Relaxed structures: P3121 Te(10-10) on Pm-3m ScF3(100)

4 cells of Te(10-10) on 6 of ScF3(100), with [0001] along [011]; the film is strained by −4.2% and −4.3% in the plane and +6.8% along its normal. The learned potential PET-MAD placed the film on the substrate, for up to three pairs of terminations. DFT then relaxed up to 6 Å on each side of the interface, with the rest of the substrate held and the rest of the film rigid, and the same atoms of each slab alone.

The interface (F90Sc30Te72), relaxed in r2SCAN+rVV10:
192
Lattice="4.0316 4.0316 0 -12.0947 12.0947 0 0 0 57.6" pbc="T T F"
F 0.011 0.033 6.573
F -4.021 4.065 6.573
F -8.052 8.096 6.573
Sc 4.031 4.031 8.403
Sc -0.001 8.062 8.403
Sc -4.032 12.094 8.403
F 0.006 2.064 8.505
F -1.969 4.018 8.505
F 1.966 4.043 8.486
F -0.019 5.997 8.479
F -4.025 6.095 8.505
F -6 8.05 8.505
F -2.065 8.074 8.486
F -4.051 10.029 8.479
F -8.057 10.127 8.505
F -10.032 12.081 8.505
F -6.097 12.106 8.486
F -8.083 14.061 8.479
Sc -0.001 4.03 8.703
Sc -4.033 8.062 8.703
Sc -8.064 12.094 8.703
F 0.004 4.041 10.626
F 4.026 4.034 10.598
F -4.028 8.072 10.626
F -0.006 8.066 10.598
F -8.059 12.104 10.626
F -4.037 12.097 10.598
Sc 0 0 12.619
F 0 2.016 12.619
Sc -4.032 4.032 12.619
F -2.016 4.032 12.619
Sc 0 4.032 12.619
F 2.016 4.032 12.619
F -4.032 6.047 12.619
F 0 6.047 12.619
Sc -8.063 8.063 12.619
F -6.047 8.063 12.619
Sc -4.032 8.063 12.619
F -2.016 8.063 12.619
F -8.063 10.079 12.619
F -4.032 10.079 12.619
F -10.079 12.095 12.619
Sc -8.063 12.095 12.619
F -6.047 12.095 12.619
F -8.063 14.111 12.619
F 0 0 14.634
F -4.032 4.032 14.634
F 0 4.032 14.634
F -8.063 8.063 14.634
F -4.032 8.063 14.634
F -8.063 12.095 14.634
Sc 0 0 16.65
F 0 2.016 16.65
Sc -4.032 4.032 16.65
F -2.016 4.032 16.65
Sc 0 4.032 16.65
F 2.016 4.032 16.65
F -4.032 6.047 16.65
F 0 6.047 16.65
Sc -8.063 8.063 16.65
F -6.047 8.063 16.65
Sc -4.032 8.063 16.65
F -2.016 8.063 16.65
F -8.063 10.079 16.65
F -4.032 10.079 16.65
F -10.079 12.095 16.65
Sc -8.063 12.095 16.65
F -6.047 12.095 16.65
F -8.063 14.111 16.65
F 0 0 18.666
F -4.032 4.032 18.666
F 0 4.032 18.666
F -8.063 8.063 18.666
F -4.032 8.063 18.666
F -8.063 12.095 18.666
Sc 0 0 20.682
F 0 2.016 20.682
Sc -4.032 4.032 20.682
F -2.016 4.032 20.682
Sc 0 4.032 20.682
F 2.016 4.032 20.682
F -4.032 6.047 20.682
F 0 6.047 20.682
Sc -8.063 8.063 20.682
F -6.047 8.063 20.682
Sc -4.032 8.063 20.682
F -2.016 8.063 20.682
F -8.063 10.079 20.682
F -4.032 10.079 20.682
F -10.079 12.095 20.682
Sc -8.063 12.095 20.682
F -6.047 12.095 20.682
F -8.063 14.111 20.682
F 0.058 3.988 22.691
F 3.992 4.018 22.729
F -4.021 8.091 22.704
F -0.071 8.114 22.677
F -3.987 11.958 22.683
F -8.067 12.196 22.678
F -8.056 10.053 24.38
Sc -4.011 4.045 24.612
F -2.035 4.033 24.555
F 0.057 6.093 24.578
Sc -8.041 8.09 24.637
F -3.998 6.029 24.699
Sc -12.079 12.084 24.699
F -10.094 12.123 24.716
Sc -8.044 12.062 24.744
F -6.002 12.116 24.666
Sc -0.001 4.046 24.764
F -6.06 8.103 24.797
Sc -4.015 8.081 24.789
F -1.957 8.061 24.786
F -3.995 10.132 24.844
F 0.003 1.985 24.876
F 2.053 4.006 24.89
F -8.042 14.124 24.911
F -0.302 4.368 26.584
F -7.968 11.591 26.558
F -3.986 7.994 26.661
Te -4.815 12.815 27.762
Te -1.712 9.716 27.899
Te 1.271 6.693 27.964
Te -11.894 11.916 28.045
Te -4.89 10.187 28.844
Te -1.86 7.108 29.002
Te -7.961 13.288 29.044
Te 1.128 4.086 29.155
Te -7.518 10.13 29.855
Te -4.532 7.071 29.978
Te -1.555 4.029 30.072
Te -10.514 13.22 30.225
Te 2.542 5.151 31.959
Te -0.488 8.17 31.992
Te -3.503 11.194 32.009
Te -6.506 14.214 31.99
Te 2.418 2.492 33.074
Te -0.605 5.516 33.074
Te -3.629 8.54 33.074
Te -6.653 11.563 33.074
Te -0.196 2.411 34.146
Te -3.219 5.435 34.146
Te -6.243 8.459 34.146
Te -9.267 11.482 34.146
Te 0.988 6.63 36.139
Te -2.035 9.654 36.139
Te -5.059 12.678 36.139
Te -8.083 15.701 36.139
Te 0.907 4.004 37.205
Te -2.117 7.028 37.205
Te -5.141 10.051 37.205
Te -8.165 13.075 37.205
Te -1.708 3.923 38.276
Te -4.731 6.947 38.276
Te -7.755 9.97 38.276
Te -10.779 12.994 38.276
Te 2.5 5.118 40.269
Te -0.523 8.142 40.269
Te -3.547 11.166 40.269
Te -6.571 14.189 40.269
Te 2.418 2.492 41.335
Te -0.605 5.516 41.335
Te -3.629 8.54 41.335
Te -6.653 11.563 41.335
Te -0.196 2.411 42.407
Te -3.219 5.435 42.407
Te -6.243 8.459 42.407
Te -9.267 11.482 42.407
Te 0.988 6.63 44.399
Te -2.035 9.654 44.399
Te -5.059 12.678 44.399
Te -8.083 15.701 44.399
Te 0.907 4.004 45.465
Te -2.117 7.028 45.465
Te -5.141 10.051 45.465
Te -8.165 13.075 45.465
Te -1.735 3.865 46.551
Te -4.758 6.889 46.551
Te -7.782 9.912 46.551
Te -10.806 12.936 46.551
Te 2.299 4.846 48.658
Te -0.725 7.869 48.658
Te -3.749 10.893 48.658
Te -6.773 13.917 48.658
Te -0.817 5.228 49.796
Te -3.841 8.251 49.796
Te -6.864 11.275 49.796
Te -9.888 14.299 49.796
Te -0.432 2.063 50.803
Te -3.456 5.087 50.803
Te -6.48 8.11 50.803
Te -9.503 11.134 50.803

The strained slab of P3121 Te(10-10) alone (Te72), relaxed in r2SCAN+rVV10:
72
Lattice="4.0316 4.0316 0 -12.0947 12.0947 0 0 0 38.4" pbc="T T F"
Te -2.77 2.819 7.725
Te -5.794 5.843 7.725
Te -8.817 8.866 7.725
Te -11.841 11.89 7.725
Te 1.122 4.212 8.747
Te -1.901 7.235 8.747
Te -4.925 10.259 8.747
Te -7.949 13.283 8.747
Te -1.516 4.122 9.827
Te -4.54 7.146 9.827
Te -7.564 10.169 9.827
Te -10.587 13.193 9.827
Te 2.511 5.171 11.934
Te -0.513 8.194 11.934
Te -3.536 11.218 11.934
Te -6.56 14.242 11.934
Te 2.354 2.522 13.004
Te -0.669 5.546 13.004
Te -3.693 8.569 13.004
Te -6.717 11.593 13.004
Te -0.26 2.441 14.076
Te -3.283 5.465 14.076
Te -6.307 8.488 14.076
Te -9.331 11.512 14.076
Te 0.924 6.66 16.069
Te -2.099 9.684 16.069
Te -5.123 12.707 16.069
Te -8.147 15.731 16.069
Te 0.842 4.034 17.135
Te -2.181 7.058 17.135
Te -5.205 10.081 17.135
Te -8.229 13.105 17.135
Te -1.772 3.953 18.206
Te -4.795 6.976 18.206
Te -7.819 10 18.206
Te -10.843 13.024 18.206
Te 2.436 5.148 20.199
Te -0.587 8.172 20.199
Te -3.611 11.196 20.199
Te -6.635 14.219 20.199
Te 2.354 2.522 21.265
Te -0.669 5.546 21.265
Te -3.693 8.569 21.265
Te -6.717 11.593 21.265
Te -0.26 2.441 22.337
Te -3.283 5.465 22.337
Te -6.307 8.488 22.337
Te -9.331 11.512 22.337
Te 0.924 6.66 24.329
Te -2.099 9.684 24.329
Te -5.123 12.707 24.329
Te -8.147 15.731 24.329
Te 0.842 4.034 25.395
Te -2.181 7.058 25.395
Te -5.205 10.081 25.395
Te -8.229 13.105 25.395
Te -1.799 3.895 26.481
Te -4.822 6.919 26.481
Te -7.846 9.942 26.481
Te -10.87 12.966 26.481
Te 2.235 4.876 28.588
Te -0.789 7.899 28.588
Te -3.813 10.923 28.588
Te -6.837 13.947 28.588
Te 2.143 2.234 29.726
Te -0.881 5.257 29.726
Te -3.905 8.281 29.726
Te -6.928 11.305 29.726
Te -0.496 2.093 30.733
Te -3.52 5.117 30.733
Te -6.544 8.14 30.733
Te -9.568 11.164 30.733
